Relaxed crystal structures

Cr4Al3 (I4/mmm), relaxed in r2SCAN:
{"group": "I4/mmm", "cell": {"a": 3.08, "c": 21.571}, "sites": [["Al", "2a", 0, 0, 0], ["Cr", "4e", 0, 0, 0.4289], ["Al", "4e", 0, 0, 0.1436], ["Cr", "4e", 0, 0, 0.2881]]}
